Relaxed surfaces of NdRh6Sb4 (P-6m2)

Miller indices refer to the conventional cell with roughly a = 7.6 Å, c = 4.1 Å. A slab's termination, or an adsorbate's site, needn't be the most stable one. Unless it was free, the lattice is the bulk crystal's, which may come from another functional.

A (0001) slab (2 Nd, 12 Rh and 8 Sb atoms), relaxed in RPBE with the first 11 atoms held:
22
Lattice="7.6762 0 0 -3.8381 6.6478 0 0 0 21.6744" pbc="T T F"
Sb 2.206 1.273 9.811
Sb 5.471 1.273 9.811
Rh 0 2.666 9.811
Sb 3.838 4.101 9.811
Rh -1.529 5.315 9.811
Rh 1.529 5.315 9.811
Nd 0 0 11.863
Rh 3.838 0.467 11.863
Rh 2.324 3.09 11.863
Rh 5.353 3.09 11.863
Sb 0 4.432 11.863
Sb 0 4.432 7.703
Nd 0 0 7.884
Rh 3.838 0.507 7.939
Rh 2.358 3.07 7.939
Rh 5.318 3.07 7.939
Rh 0 2.538 13.611
Rh -1.641 5.379 13.611
Rh 1.641 5.379 13.611
Sb 2.229 1.287 14.017
Sb 5.447 1.287 14.017
Sb 3.838 4.074 14.017

A (0001) slab (2 Nd, 12 Rh and 8 Sb atoms), relaxed in RPBE with the first 11 atoms held:
22
Lattice="7.6762 0 0 -3.8381 6.6478 0 0 0 21.6744" pbc="T T F"
Sb 0 4.432 6.453
Nd 0 0 6.634
Rh 3.838 0.507 6.689
Rh 2.358 3.07 6.689
Rh 5.318 3.07 6.689
Sb 2.206 1.273 8.561
Sb 5.471 1.273 8.561
Rh 0 2.666 8.561
Sb 3.838 4.101 8.561
Rh -1.529 5.315 8.561
Rh 1.529 5.315 8.561
Sb 0 4.432 10.544
Rh 3.838 0.543 10.633
Rh 2.389 3.053 10.633
Rh 5.287 3.053 10.633
Nd 0 0 10.743
Rh 0 2.543 12.313
Rh -1.636 5.376 12.313
Rh 1.636 5.376 12.313
Sb 2.224 1.284 12.814
Sb 5.452 1.284 12.814
Sb 3.838 4.079 12.814

A (0001) slab with CO added as an adsorbate (1 C, 2 Nd, 1 O, 12 Rh and 8 Sb atoms), relaxed in RPBE with the first 11 atoms held:
24
Lattice="7.6762 0 0 -3.8381 6.6478 0 0 0 21.6744" pbc="T T F"
Sb 2.229 1.287 6.407
Sb 5.447 1.287 6.407
Sb 3.838 4.074 6.407
Rh 0 2.538 6.814
Rh -1.641 5.379 6.814
Rh 1.641 5.379 6.814
Nd 0 0 8.561
Rh 3.838 0.467 8.561
Rh 2.324 3.09 8.561
Rh 5.353 3.09 8.561
Sb 0 4.432 8.561
Sb 2.189 1.264 10.549
Sb 5.487 1.264 10.548
Sb 3.838 4.121 10.549
Rh 0 2.674 10.77
Rh -1.523 5.311 10.769
Rh 1.522 5.311 10.77
Nd 7.674 0.001 12.542
Rh 3.838 0.569 12.505
Rh 2.411 3.04 12.505
Rh 5.264 3.04 12.505
Sb 0 4.432 12.866
C 3.837 2.216 13.814
O 3.837 2.216 15.02

A (0001) slab (2 Nd, 12 Rh and 8 Sb atoms), relaxed in RPBE with the first 11 atoms held:
22
Lattice="7.6762 0 0 -3.8381 6.6478 0 0 0 21.6744" pbc="T T F"
Sb 2.229 1.287 6.407
Sb 5.447 1.287 6.407
Sb 3.838 4.074 6.407
Rh 0 2.538 6.814
Rh -1.641 5.379 6.814
Rh 1.641 5.379 6.814
Nd 0 0 8.561
Rh 3.838 0.467 8.561
Rh 2.324 3.09 8.561
Rh 5.353 3.09 8.561
Sb 0 4.432 8.561
Sb 2.21 1.276 10.572
Sb 5.466 1.276 10.572
Sb 3.838 4.096 10.572
Rh 0 2.68 10.708
Rh -1.517 5.308 10.708
Rh 1.517 5.308 10.708
Nd -0.001 0.001 12.525
Rh 3.838 0.535 12.479
Rh 2.383 3.056 12.479
Rh 5.294 3.056 12.479
Sb 0 4.432 12.797
